Relaxed point defects in ZrGe2O6 (Pbcn)

Each is one defect in a periodic cell, named by the atoms that it adds and removes. Nearby atoms may have rearranged, and its site needn't be the most stable one. Unless it was free, the lattice is the bulk crystal's, which may come from another functional.

One interstitial O atom (Ge32O97Zr16, charge -2), loosely relaxed in r2SCAN:
145
Lattice="0 -10.5018 0 0 -5.2509 9.9298 -13.715 0 0" pbc="T T T"
O -8.093 -10.142 0.152
O -12.501 -7.493 0.16
O -8.078 -4.883 0.214
O -12.475 -2.269 0.189
O -1.15 -5.702 0.335
O -5.717 -3.096 0.336
O -1.18 -0.449 0.327
O -5.71 -8.339 0.364
O -10.381 -8.441 0.674
O -10.142 -0.7 0.702
O -10.139 -5.898 0.831
O -10.438 -3.282 0.836
Ge -4.537 -9.635 0.904
Ge -2.333 -7.005 0.87
Ge -4.524 -4.385 0.868
Ge -2.341 -1.763 0.864
Zr -13.706 -9.334 1.259
Zr -6.875 -6.737 1.267
Zr -13.691 -4.092 1.252
Zr -6.866 -1.48 1.253
Ge -9.252 -9.626 1.542
Ge -11.381 -7.021 1.61
Ge -9.204 -4.377 1.63
Ge -11.369 -1.71 1.623
O -3.58 -11.164 1.681
O -3.284 -8.535 1.682
O -3.57 -5.913 1.683
O -3.289 -3.286 1.679
O -12.709 -11.034 2.073
O -8.062 -8.336 2.133
O -8.021 -3.065 2.15
O -12.542 -5.693 2.152
O -1.241 -7.497 2.327
O -5.615 -4.877 2.333
O -1.246 -2.26 2.321
O -5.638 -10.134 2.366
O -8.131 -10.849 2.642
O -10.61 -9.969 2.68
O -12.481 -8.192 2.658
O -8.101 -5.587 2.67
O -12.468 -2.977 2.668
O -1.156 -10.02 2.825
O -5.734 -7.414 2.833
O -1.138 -4.778 2.82
O -5.697 -2.16 2.817
O -10.405 -7.214 3.296
Ge -4.536 -6.128 3.344
O -10.148 -4.573 3.306
Ge -2.33 -3.488 3.347
O -10.436 -1.931 3.309
Ge -4.504 -11.356 3.357
Ge -2.336 -8.721 3.356
Zr -13.713 -11.646 3.726
Zr -13.666 -6.414 3.738
Zr -6.866 -3.75 3.729
Zr -7.049 -9.049 3.807
Ge -11.161 -8.85 4.036
O -3.249 -12.46 4.149
Ge -9.187 -11.331 4.103
Ge -9.202 -6.08 4.12
Ge -11.376 -3.469 4.113
O -3.543 -9.826 4.158
O -3.28 -7.199 4.159
O -3.564 -4.586 4.157
O -9.301 -9.443 4.401
O -8.012 -12.658 4.612
O -12.487 -10.05 4.587
O -7.963 -7.328 4.642
O -12.552 -4.779 4.642
O -1.237 -8.236 4.813
O -5.604 -5.614 4.81
O -1.221 -2.98 4.804
O -5.467 -10.969 4.868
O -12.462 -12.747 5.143
O -12.515 -7.5 5.149
O -8.11 -4.849 5.135
O -1.122 -10.948 5.306
O -5.697 -8.35 5.294
O -1.152 -5.705 5.298
O -5.696 -3.111 5.302
O -7.617 -10.297 5.463
Ge -2.321 -12.246 5.831
O -10.045 -11.226 5.83
Ge -4.514 -9.645 5.824
Ge -2.332 -7.01 5.832
O -10.141 -5.929 5.782
Ge -4.501 -4.392 5.826
O -10.438 -3.298 5.782
O -10.647 -8.585 5.997
Zr -6.837 -11.999 6.237
Zr -13.613 -9.326 6.171
Zr -6.806 -6.725 6.224
Zr -0.007 -4.104 6.212
Ge -9.135 -9.615 6.445
O -3.27 -13.79 6.637
Ge -11.349 -12.255 6.596
O -3.281 -8.533 6.639
Ge -11.416 -7.007 6.595
O -3.572 -5.912 6.645
Ge -9.198 -4.385 6.592
O -3.514 -11.149 6.677
O -8.013 -13.586 7.129
O -12.527 -10.939 7.105
O -8.026 -8.295 7.098
O -12.566 -5.682 7.128
O -1.233 -12.752 7.288
O -5.563 -10.12 7.328
O -1.259 -7.469 7.302
O -5.613 -4.889 7.29
O -12.479 -13.469 7.608
O -8.089 -5.612 7.606
O -8.056 -10.836 7.706
O -12.564 -8.186 7.696
O -5.657 -12.675 7.817
O -1.111 -10.003 7.763
O -5.688 -7.414 7.804
O -1.157 -4.772 7.79
O -10.145 -4.58 8.233
Ge -2.342 -13.978 8.321
O -10.433 -12.442 8.254
Ge -4.495 -11.345 8.325
O -10.111 -9.815 8.29
Ge -2.321 -8.732 8.298
O -10.461 -7.196 8.259
Ge -4.511 -6.101 8.33
Zr -6.853 -14.253 8.706
Zr -13.709 -11.612 8.682
Zr -6.892 -9.041 8.677
Zr -13.706 -6.393 8.713
Ge -11.375 -13.968 9.047
Ge -9.194 -6.134 9.033
O -3.586 -15.071 9.132
O -3.271 -12.454 9.136
Ge -9.199 -11.332 9.074
O -3.542 -9.832 9.14
Ge -11.362 -8.732 9.069
O -3.287 -7.209 9.132
O -12.554 -15.269 9.601
O -8.004 -12.657 9.6
O -12.552 -10.04 9.603
O -8.001 -7.419 9.582
O -1.241 -13.488 9.775
O -5.599 -10.875 9.79
O -1.238 -8.235 9.773
O -5.618 -5.61 9.785

One interstitial O atom (Ge32O97Zr16, charge -1, atomic moments summing to 0.9 μB), loosely relaxed in r2SCAN:
145
Lattice="0 -10.5018 0 0 -5.2509 9.9298 -13.715 0 0" pbc="T T T"
O -8.093 -10.137 0.139
O -12.501 -7.497 0.162
O -8.081 -4.888 0.217
O -12.474 -2.265 0.178
O -1.152 -5.702 0.338
O -5.696 -3.092 0.349
O -1.169 -0.45 0.332
O -5.699 -8.337 0.356
O -10.387 -8.448 0.682
O -10.16 -0.672 0.723
O -10.143 -5.896 0.834
O -10.429 -3.28 0.834
Ge -4.531 -9.639 0.894
Ge -2.338 -7.008 0.866
Ge -4.512 -4.392 0.872
Ge -2.338 -1.76 0.866
Zr -0.001 -9.336 1.247
Zr -13.704 -4.093 1.249
Zr -6.856 -6.739 1.265
Zr -6.849 -1.481 1.257
Ge -9.228 -9.62 1.535
Ge -11.388 -7.013 1.609
Ge -9.193 -4.38 1.643
Ge -11.366 -1.735 1.617
O -3.58 -11.166 1.681
O -3.284 -8.54 1.68
O -3.573 -5.918 1.683
O -3.278 -3.29 1.678
O -12.648 -11 2.092
O -8.034 -8.342 2.115
O -12.545 -5.682 2.148
O -8.004 -3.085 2.169
O -5.64 -10.141 2.349
O -1.251 -7.494 2.323
O -5.612 -4.888 2.329
O -1.239 -2.257 2.321
O -8.145 -10.899 2.598
O -10.622 -9.852 2.725
O -12.518 -8.167 2.659
O -8.1 -5.609 2.674
O -12.459 -2.97 2.662
O -1.153 -10.023 2.824
O -5.73 -7.421 2.84
O -1.143 -4.777 2.822
O -5.691 -2.168 2.828
O -10.417 -7.204 3.298
Ge -4.532 -6.131 3.35
O -10.14 -4.564 3.311
O -10.436 -1.906 3.315
Ge -4.513 -11.353 3.358
Ge -2.338 -8.725 3.351
Ge -2.335 -3.483 3.35
Zr -13.709 -11.637 3.722
Zr -13.688 -6.394 3.723
Zr -6.837 -3.77 3.737
Zr -7.022 -9.049 3.782
Ge -9.146 -11.387 4.129
O -9.29 -9.525 4.14
Ge -11.29 -8.747 4.081
Ge -9.199 -6.088 4.126
Ge -11.373 -3.466 4.116
O -3.263 -12.456 4.155
O -3.556 -9.829 4.16
O -3.281 -7.206 4.162
O -3.567 -4.586 4.158
O -7.982 -12.669 4.638
O -12.509 -10.037 4.611
O -12.553 -4.776 4.637
O -7.999 -7.371 4.663
O -5.545 -10.916 4.836
O -1.231 -8.233 4.805
O -5.609 -5.613 4.81
O -1.225 -2.979 4.803
O -12.461 -12.742 5.14
O -12.464 -7.513 5.132
O -8.099 -4.862 5.14
O -1.133 -10.951 5.304
O -5.711 -8.345 5.299
O -1.147 -5.709 5.3
O -5.689 -3.096 5.316
O -7.765 -10.233 5.448
Ge -2.329 -12.252 5.829
O -10.055 -11.191 5.831
Ge -4.523 -9.635 5.821
Ge -2.332 -7.012 5.829
O -10.142 -5.912 5.784
Ge -4.501 -4.391 5.83
O -10.424 -3.28 5.779
O -10.507 -8.559 5.909
Zr -13.671 -9.342 6.191
Zr -6.819 -6.738 6.227
Zr -0.003 -4.104 6.211
Zr -6.832 -11.979 6.252
O -3.269 -13.791 6.639
Ge -11.351 -12.248 6.594
Ge -9.156 -9.643 6.618
O -3.28 -8.537 6.636
Ge -11.382 -7.016 6.601
O -3.567 -5.913 6.643
Ge -9.192 -4.381 6.594
O -3.543 -11.156 6.655
O -8.005 -13.581 7.129
O -12.537 -10.942 7.109
O -12.561 -5.703 7.116
O -8.018 -8.301 7.157
O -1.233 -12.754 7.286
O -5.585 -10.129 7.313
O -1.244 -7.492 7.289
O -5.609 -4.891 7.289
O -12.473 -13.473 7.603
O -8.088 -5.613 7.61
O -8.063 -10.854 7.725
O -12.514 -8.213 7.655
O -5.664 -12.669 7.814
O -1.132 -10.018 7.775
O -5.683 -7.416 7.806
O -1.153 -4.778 7.788
O -10.145 -4.584 8.233
Ge -2.341 -13.981 8.316
O -10.431 -12.443 8.257
Ge -4.495 -11.345 8.321
O -10.125 -9.829 8.3
Ge -2.33 -8.728 8.304
O -10.441 -7.208 8.263
Ge -4.507 -6.102 8.324
Zr -6.842 -14.26 8.701
Zr -13.713 -11.624 8.686
Zr -6.863 -9.032 8.707
Zr -13.71 -6.388 8.702
Ge -11.375 -13.972 9.044
Ge -9.189 -6.128 9.046
O -3.579 -15.075 9.13
O -3.271 -12.453 9.128
Ge -9.196 -11.364 9.107
O -3.551 -9.83 9.134
Ge -11.371 -8.729 9.078
O -3.278 -7.205 9.127
O -12.56 -15.269 9.592
O -7.999 -12.67 9.61
O -12.555 -10.036 9.601
O -8.004 -7.417 9.609
O -1.242 -13.486 9.77
O -5.6 -10.868 9.784
O -1.235 -8.231 9.767
O -5.615 -5.61 9.777

One interstitial Zr atom (Ge32O96Zr17, charge +4), loosely relaxed in r2SCAN:
145
Lattice="0 -10.5018 0 0 -5.2509 9.9298 -13.715 0 0" pbc="T T T"
O -8.095 -4.877 0.144
O -8.11 -10.156 0.186
O -12.466 -7.513 0.178
O -5.712 -3.068 0.222
O -12.483 -2.279 0.183
O -1.142 -5.736 0.327
O -1.151 -0.456 0.332
O -5.691 -8.344 0.373
O -10.424 -8.533 0.804
Ge -2.313 -7.04 0.841
O -10.119 -5.919 0.799
Ge -4.532 -4.339 0.8
O -10.448 -3.286 0.792
Ge -2.335 -1.76 0.848
O -10.154 -0.671 0.821
Ge -4.491 -9.629 0.888
Zr -13.705 -4.091 1.219
Zr -6.914 -1.469 1.184
Zr 0 -9.346 1.262
Zr -6.869 -6.74 1.26
Ge -9.234 -9.648 1.611
Ge -11.351 -7.019 1.603
O -3.578 -5.876 1.554
Ge -9.228 -4.388 1.578
Ge -11.396 -1.763 1.626
O -3.573 -11.157 1.676
O -3.259 -8.531 1.694
O -3.321 -3.257 1.661
O -12.574 -10.947 2.141
O -8.049 -8.319 2.116
O -12.502 -5.671 2.107
O -8.072 -3.039 2.074
O -5.607 -10.15 2.344
O -1.19 -7.511 2.299
O -5.66 -4.844 2.279
O -1.248 -2.238 2.302
O -12.472 -8.216 2.649
O -8.094 -5.573 2.641
O -8.1 -10.844 2.653
O -12.484 -2.968 2.654
O -5.76 -2.213 2.74
O -1.159 -4.788 2.774
O -1.166 -10.005 2.881
O -5.681 -7.389 2.914
Ge -4.481 -5.97 3.143
Ge -4.567 -11.475 3.261
O -10.144 -9.815 3.291
O -10.453 -7.185 3.282
O -10.109 -4.542 3.285
Ge -2.322 -3.467 3.303
O -10.445 -1.936 3.284
Ge -2.287 -8.669 3.364
Zr -6.972 -9.084 3.643
Zr -13.606 -6.349 3.633
Zr -0.002 -11.64 3.726
Zr -6.996 -3.731 3.657
O -3.201 -7.025 3.936
O -3.262 -12.411 4.137
Ge -9.231 -11.344 4.096
Ge -11.39 -8.726 4.105
Ge -9.239 -6.079 4.065
O -3.641 -4.514 4.101
Ge -11.352 -3.444 4.084
O -3.673 -9.571 4.278
O -8.068 -12.681 4.602
O -12.57 -10.034 4.625
O -8.075 -7.417 4.57
O -12.472 -4.771 4.611
O -1.194 -2.978 4.746
O -5.555 -11.053 4.804
O -1.294 -8.098 4.914
O -5.49 -5.803 4.954
O -8.107 -10.169 5.123
O -12.483 -7.492 5.125
O -8.086 -4.906 5.15
O -12.471 -12.75 5.151
O -0.999 -5.49 5.181
O -5.798 -3.148 5.25
O -1.173 -10.957 5.317
O -6.008 -8.594 5.398
Zr -4.409 -7.554 5.468
Ge -2.245 -12.359 5.817
O -10.152 -11.163 5.77
O -10.439 -8.54 5.761
O -10.092 -5.935 5.805
Ge -4.565 -4.307 5.797
O -10.436 -3.273 5.776
Ge -4.422 -10.146 5.918
Ge -1.798 -6.68 6.089
Zr -6.934 -12.045 6.226
Zr -13.693 -9.4 6.231
Zr -7.191 -6.707 6.237
Zr -13.569 -4.034 6.203
O -3.217 -13.902 6.585
Ge -11.363 -12.249 6.602
Ge -9.245 -9.67 6.575
Ge -11.373 -7.025 6.582
O -3.415 -6.065 6.598
Ge -9.24 -4.363 6.6
O -3.365 -8.76 6.729
O -3.49 -11.399 6.752
O -8.03 -13.593 7.12
O -12.553 -10.959 7.116
O -8.088 -8.336 7.119
O -12.551 -5.708 7.099
O -1.188 -12.841 7.275
O -5.604 -10.285 7.307
O -5.487 -4.844 7.317
O -1.14 -7.598 7.415
O -5.596 -7.36 7.522
O -12.447 -13.472 7.645
O -8.098 -10.861 7.606
O -12.451 -8.247 7.61
O -8.1 -5.556 7.666
O -1.162 -4.888 7.688
O -5.712 -12.74 7.779
O -1.166 -10.083 7.793
Ge -2.292 -14.062 8.299
O -10.409 -12.465 8.255
O -10.141 -9.851 8.25
O -10.443 -7.204 8.265
O -10.156 -4.584 8.264
Ge -4.553 -11.488 8.421
Ge -2.346 -8.826 8.378
Ge -4.521 -6.096 8.368
Zr -6.849 -14.283 8.71
Zr -13.701 -11.662 8.702
Zr -6.897 -9.068 8.664
Zr -13.61 -6.371 8.766
O -3.531 -15.135 9.147
Ge -11.357 -13.969 9.085
O -3.272 -12.55 9.141
Ge -9.191 -11.371 9.064
O -3.594 -9.907 9.133
Ge -11.369 -8.756 9.059
O -3.297 -7.249 9.107
Ge -9.242 -6.104 9.089
O -8 -7.413 9.517
O -12.541 -15.281 9.605
O -7.988 -12.665 9.59
O -12.561 -10.047 9.578
O -1.208 -13.53 9.741
O -5.658 -10.885 9.782
O -1.267 -8.275 9.796
O -5.634 -5.612 9.764

One interstitial Zr atom (Ge32O96Zr17, charge +3, atomic moments summing to 0.9 μB), loosely relaxed in r2SCAN:
145
Lattice="0 -10.5018 0 0 -5.2509 9.9298 -13.715 0 0" pbc="T T T"
O -8.099 -4.87 0.15
O -8.116 -10.15 0.186
O -12.464 -7.509 0.174
O -5.702 -3.066 0.238
O -12.481 -2.268 0.17
O -1.145 -5.724 0.333
O -1.153 -0.462 0.329
O -5.711 -8.326 0.36
O -10.428 -8.534 0.804
Ge -2.318 -7.032 0.846
O -10.123 -5.912 0.803
Ge -4.525 -4.349 0.813
O -10.444 -3.282 0.794
O -10.152 -0.67 0.825
Ge -4.516 -9.612 0.892
Ge -2.338 -1.767 0.852
Zr -13.711 -9.354 1.248
Zr -6.894 -6.721 1.235
Zr 0 -4.097 1.225
Zr -6.893 -1.465 1.21
Ge -9.229 -9.644 1.616
Ge -11.348 -7.021 1.602
O -3.585 -5.892 1.577
Ge -9.225 -4.379 1.592
Ge -11.394 -1.765 1.621
O -3.578 -11.167 1.661
O -3.263 -8.545 1.672
O -3.307 -3.281 1.669
O -12.563 -10.953 2.138
O -8.055 -8.319 2.123
O -12.501 -5.678 2.106
O -8.059 -3.038 2.086
O -5.609 -10.133 2.341
O -1.211 -7.527 2.294
O -5.648 -4.837 2.292
O -1.247 -2.27 2.305
O -12.466 -8.221 2.647
O -8.095 -5.568 2.644
O -12.484 -2.974 2.648
O -8.094 -10.841 2.656
O -1.153 -10.056 2.823
O -5.755 -7.375 2.845
O -1.155 -4.811 2.794
O -5.729 -2.187 2.751
Ge -4.52 -6.028 3.158
Ge -4.511 -11.429 3.289
O -10.141 -9.82 3.291
Ge -2.309 -8.752 3.325
O -10.44 -7.189 3.284
O -10.116 -4.546 3.286
Ge -2.336 -3.504 3.328
O -10.444 -1.94 3.285
Zr -6.942 -9.065 3.647
Zr -13.606 -6.377 3.629
Zr 0.001 -11.659 3.708
Zr -6.958 -3.72 3.666
O -3.325 -7.197 3.919
O -3.277 -12.495 4.143
Ge -9.223 -11.345 4.096
Ge -11.382 -8.733 4.106
Ge -9.227 -6.08 4.069
O -3.614 -4.604 4.146
Ge -11.362 -3.453 4.085
O -3.577 -9.849 4.181
O -8.061 -12.678 4.603
O -12.545 -10.056 4.619
O -8.039 -7.407 4.587
O -12.479 -4.78 4.611
O -5.603 -11.063 4.785
O -1.183 -8.222 4.773
O -1.208 -3.011 4.77
O -5.536 -5.787 4.945
O -12.474 -12.756 5.145
O -8.099 -10.151 5.126
O -12.465 -7.502 5.125
O -0.964 -5.582 5.231
O -8.092 -4.892 5.15
O -1.156 -10.977 5.299
O -5.786 -8.614 5.323
O -5.778 -3.137 5.257
Zr -4.316 -7.354 5.704
Ge -2.274 -12.337 5.811
O -10.144 -11.165 5.771
Ge -4.499 -10.057 5.85
O -10.421 -8.537 5.761
O -10.089 -5.935 5.801
O -10.44 -3.273 5.771
Ge -1.845 -6.874 5.932
Ge -4.563 -4.299 5.855
Zr -6.927 -12.03 6.226
Zr -13.672 -9.425 6.218
Zr -13.601 -4.049 6.207
Zr -7.184 -6.67 6.254
O -3.242 -13.828 6.619
Ge -11.365 -12.257 6.593
Ge -9.23 -9.664 6.575
Ge -11.37 -7.024 6.584
Ge -9.247 -4.355 6.6
O -3.545 -11.348 6.693
O -3.361 -8.806 6.742
O -3.493 -5.813 6.781
O -8.046 -13.579 7.116
O -12.544 -10.964 7.117
O -8.043 -8.338 7.102
O -12.536 -5.706 7.107
O -1.196 -12.804 7.271
O -5.63 -10.249 7.303
O -5.605 -4.806 7.33
O -1.133 -7.61 7.372
O -12.452 -13.475 7.636
O -8.107 -10.855 7.611
O -12.441 -8.254 7.599
O -5.604 -7.324 7.56
O -8.126 -5.555 7.665
O -1.13 -4.826 7.738
O -5.724 -12.71 7.783
O -1.155 -10.091 7.788
Ge -2.297 -14.026 8.302
O -10.422 -12.458 8.253
O -10.14 -9.836 8.252
O -10.431 -7.207 8.263
O -10.161 -4.579 8.267
Ge -4.544 -11.449 8.378
Ge -2.33 -8.824 8.369
Ge -4.513 -6.027 8.399
Zr -6.876 -14.262 8.714
Zr -13.707 -11.662 8.701
Zr -6.889 -9.062 8.682
Zr -13.645 -6.366 8.735
Ge -11.368 -13.97 9.08
O -3.27 -12.51 9.13
Ge -9.21 -11.356 9.06
O -3.585 -9.893 9.137
Ge -11.377 -8.745 9.06
O -3.296 -7.232 9.112
Ge -9.241 -6.105 9.099
O -3.551 -15.081 9.17
O -7.991 -7.405 9.527
O -12.54 -15.285 9.604
O -8.025 -12.659 9.585
O -12.563 -10.04 9.581
O -1.211 -13.506 9.745
O -5.652 -10.87 9.774
O -1.257 -8.267 9.783
O -5.642 -5.596 9.783

One interstitial Ge atom (Ge33O96Zr16, charge +4), loosely relaxed in r2SCAN:
145
Lattice="0 -10.5018 0 0 -5.2509 9.9298 -13.715 0 0" pbc="T T T"
O -8.095 -4.88 0.142
O -8.103 -10.145 0.172
O -12.467 -7.513 0.157
O -5.703 -3.085 0.248
O -12.482 -2.262 0.157
O -1.158 -5.716 0.346
O -1.146 -0.463 0.325
O -5.691 -8.328 0.359
O -10.428 -8.536 0.793
O -10.125 -5.916 0.787
O -10.447 -3.285 0.778
O -10.139 -0.672 0.812
Ge -4.51 -9.615 0.91
Ge -2.324 -7.023 0.886
Ge -4.526 -4.367 0.855
Ge -2.324 -1.761 0.862
Zr -13.688 -9.372 1.234
Zr -6.863 -6.724 1.245
Zr -0.002 -4.086 1.223
Zr -6.894 -1.458 1.195
Ge -9.222 -9.641 1.603
Ge -11.358 -7.021 1.586
Ge -9.235 -4.384 1.572
Ge -11.388 -1.766 1.605
O -3.579 -11.178 1.66
O -3.299 -8.53 1.741
O -3.573 -5.912 1.679
O -3.3 -3.29 1.676
O -12.547 -10.951 2.13
O -8.026 -8.326 2.114
O -12.508 -5.673 2.093
O -8.076 -3.028 2.054
O -5.616 -10.149 2.333
O -1.247 -2.267 2.31
O -1.29 -7.49 2.389
O -5.633 -4.87 2.358
O -8.093 -10.837 2.648
O -12.483 -8.212 2.638
O -8.101 -5.567 2.626
O -12.483 -2.973 2.64
O -5.739 -2.19 2.746
O -1.133 -10.065 2.808
O -1.148 -4.796 2.799
O -5.714 -7.396 2.866
Ge -4.512 -11.449 3.29
O -10.136 -9.81 3.282
Ge -2.311 -8.816 3.349
O -10.453 -7.187 3.27
Ge -4.508 -6.076 3.279
O -10.121 -4.542 3.275
Ge -2.333 -3.506 3.334
O -10.445 -1.938 3.276
Zr -6.925 -9.067 3.638
Zr -13.598 -6.366 3.637
Zr -6.993 -3.699 3.635
Zr -13.697 -11.663 3.703
Ge -9.243 -6.072 4.042
Ge -9.228 -11.337 4.085
O -3.559 -9.922 4.141
Ge -11.387 -8.732 4.095
Ge -11.369 -3.45 4.08
O -3.297 -12.531 4.156
O -3.617 -4.622 4.172
O -3.403 -7.233 4.336
O -8.063 -12.665 4.597
O -12.547 -10.053 4.611
O -8.056 -7.417 4.551
O -12.489 -4.784 4.61
O -5.599 -11.042 4.789
O -1.24 -8.271 4.806
O -1.214 -3.019 4.782
O -12.475 -12.76 5.138
O -8.089 -10.14 5.123
O -12.474 -7.508 5.12
O -5.501 -5.897 5.065
O -8.084 -4.898 5.128
O -1.028 -5.63 5.223
O -5.797 -3.173 5.243
O -1.147 -10.985 5.286
O -5.675 -8.553 5.28
Ge -2.271 -12.327 5.812
O -10.145 -11.167 5.763
Ge -4.469 -9.988 5.8
O -10.429 -8.54 5.758
Ge -1.986 -6.931 5.822
O -10.054 -5.953 5.806
Ge -4.543 -4.278 5.827
O -10.436 -3.275 5.759
Ge -4.568 -7.316 5.907
Zr -6.916 -12.007 6.213
Zr -13.67 -9.416 6.215
Zr -7.271 -6.687 6.226
Zr -13.63 -4.073 6.205
O -3.228 -13.845 6.625
Ge -11.375 -12.259 6.587
Ge -9.242 -9.675 6.57
O -3.405 -8.621 6.58
Ge -11.372 -7.022 6.577
O -3.432 -6.039 6.63
Ge -9.236 -4.337 6.591
O -3.52 -11.283 6.678
O -8.022 -13.574 7.103
O -12.554 -10.961 7.115
O -8.036 -8.354 7.09
O -12.539 -5.705 7.092
O -1.209 -12.784 7.291
O -5.595 -10.188 7.293
O -1.22 -7.571 7.307
O -5.444 -4.775 7.365
O -5.574 -7.288 7.509
O -12.459 -13.481 7.619
O -8.099 -10.857 7.606
O -12.466 -8.237 7.6
O -8.09 -5.527 7.66
O -1.144 -4.809 7.749
O -5.709 -12.671 7.769
O -1.193 -10.059 7.764
O -10.417 -12.468 8.239
O -10.142 -9.841 8.246
O -10.422 -7.209 8.247
Ge -2.288 -13.995 8.328
O -10.152 -4.582 8.251
Ge -4.521 -11.408 8.359
Ge -2.333 -8.773 8.355
Ge -4.472 -6.004 8.42
Zr -6.849 -14.246 8.702
Zr -0.001 -11.645 8.708
Zr -6.894 -9.086 8.697
Zr -13.672 -6.377 8.701
Ge -11.383 -8.74 9.05
Ge -11.372 -13.978 9.061
Ge -9.206 -11.372 9.052
O -3.581 -9.858 9.126
O -3.301 -7.226 9.112
Ge -9.235 -6.098 9.086
O -3.503 -15.089 9.196
O -3.277 -12.492 9.15
O -7.971 -7.399 9.494
O -12.543 -15.297 9.582
O -7.998 -12.657 9.585
O -12.576 -10.035 9.569
O -1.225 -13.497 9.794
O -5.62 -10.873 9.792
O -1.25 -8.241 9.764
O -5.63 -5.597 9.772

One interstitial Ge atom (Ge33O96Zr16, charge +2), loosely relaxed in r2SCAN:
145
Lattice="0 -10.5018 0 0 -5.2509 9.9298 -13.715 0 0" pbc="T T T"
O -8.093 -10.128 0.166
O -12.48 -7.5 0.162
O -8.092 -4.882 0.166
O -12.459 -2.258 0.183
O -5.701 -8.336 0.337
O -1.147 -5.695 0.303
O -5.707 -3.077 0.326
O -1.149 -0.441 0.366
O -10.444 -8.533 0.8
Ge -2.336 -6.981 0.826
O -10.126 -5.911 0.803
O -10.422 -3.286 0.814
O -10.127 -0.657 0.804
Ge -4.524 -9.641 0.879
Ge -4.534 -4.384 0.858
Ge -2.324 -1.739 0.9
Zr -13.706 -9.326 1.24
Zr -6.869 -6.707 1.22
Zr -13.677 -4.119 1.225
Zr -6.878 -1.48 1.236
Ge -9.218 -9.634 1.6
Ge -11.366 -7.003 1.606
Ge -9.193 -4.388 1.617
Ge -11.345 -1.762 1.609
O -3.56 -11.159 1.716
O -3.286 -8.528 1.666
O -3.586 -5.915 1.654
O -3.282 -3.296 1.65
O -12.514 -10.926 2.104
O -8.056 -8.299 2.104
O -12.523 -5.678 2.117
O -8.024 -3.069 2.133
O -1.214 -7.481 2.238
O -5.631 -4.882 2.301
O -1.245 -2.272 2.348
O -5.572 -10.108 2.373
O -8.088 -10.831 2.645
O -12.472 -8.207 2.65
O -8.094 -5.594 2.65
O -12.473 -2.96 2.654
O -5.732 -7.412 2.794
O -1.154 -4.834 2.762
O -5.726 -2.167 2.813
O -1.133 -10.011 2.856
Ge -4.529 -11.414 3.341
O -10.122 -9.81 3.29
Ge -2.299 -8.638 3.268
O -10.437 -7.183 3.287
Ge -4.549 -6.118 3.323
O -10.132 -4.56 3.291
Ge -2.354 -3.566 3.289
O -10.433 -1.935 3.291
Zr -13.614 -11.68 3.63
Zr -6.954 -8.99 3.655
Zr -13.682 -6.361 3.701
Zr -6.881 -3.776 3.711
O -3.323 -12.55 4.134
Ge -9.193 -11.346 4.101
Ge -11.354 -8.707 4.087
O -3.303 -7.213 4.146
Ge -9.213 -6.079 4.095
O -3.602 -4.633 4.136
Ge -11.361 -3.472 4.107
O -3.426 -9.822 4.298
O -8.021 -12.664 4.615
O -12.554 -10.023 4.588
O -8.065 -7.401 4.616
O -12.527 -4.787 4.621
O -1.137 -8.035 4.654
O -5.582 -10.872 4.807
O -5.663 -5.635 4.78
O -1.302 -3.234 4.794
O -12.481 -12.765 5.121
O -8.082 -10.136 5.131
O -8.102 -4.872 5.142
O -1.161 -11.356 5.228
O -5.813 -8.267 5.24
O -12.439 -7.489 5.154
O -1.104 -5.679 5.31
O -5.718 -3.103 5.292
Ge -2.395 -12.63 5.785
O -10.137 -11.155 5.766
Ge -4.771 -9.537 5.819
O -10.448 -8.544 5.797
Ge -2.3 -6.919 5.785
O -10.131 -5.889 5.779
Ge -4.583 -4.453 5.807
O -10.43 -3.268 5.777
Ge -2.148 -9.941 5.875
Zr -6.887 -12.013 6.208
Zr -13.51 -9.23 6.215
Zr -6.931 -6.697 6.211
Zr -13.673 -4.123 6.22
Ge -11.37 -12.251 6.579
O -3.403 -11.198 6.573
Ge -9.198 -9.64 6.582
Ge -11.337 -6.976 6.602
O -3.605 -5.955 6.62
Ge -9.206 -4.367 6.592
O -3.37 -13.89 6.687
O -3.431 -8.578 6.666
O -8.008 -13.576 7.112
O -12.56 -10.941 7.085
O -8.019 -8.328 7.101
O -12.539 -5.69 7.121
O -1.264 -12.862 7.275
O -5.614 -10.182 7.286
O -1.309 -7.524 7.267
O -5.641 -4.911 7.288
O -12.474 -13.461 7.613
O -8.096 -10.854 7.61
O -8.108 -5.592 7.624
O -12.487 -8.151 7.676
O -5.662 -12.668 7.759
O -1.149 -10.037 7.85
O -5.718 -7.425 7.762
O -1.162 -4.84 7.788
O -10.431 -12.446 8.25
Ge -2.325 -14.046 8.348
Ge -4.516 -11.373 8.341
O -10.137 -9.82 8.257
O -10.414 -7.199 8.262
Ge -4.54 -6.129 8.317
O -10.146 -4.568 8.257
Ge -2.325 -8.691 8.408
Zr -6.853 -14.267 8.699
Zr -13.711 -11.655 8.671
Zr -6.887 -9.003 8.699
Zr -13.702 -6.371 8.706
O -3.582 -15.11 9.142
Ge -11.377 -13.967 9.061
O -3.276 -12.469 9.105
Ge -9.199 -11.354 9.06
O -3.573 -9.839 9.118
Ge -11.355 -8.723 9.085
Ge -9.198 -6.09 9.068
O -3.291 -7.206 9.151
O -12.566 -15.274 9.58
O -8.004 -12.656 9.57
O -12.548 -10.037 9.564
O -8.02 -7.41 9.584
O -1.238 -13.491 9.756
O -5.623 -10.857 9.751
O -1.212 -8.199 9.79
O -5.619 -5.621 9.785
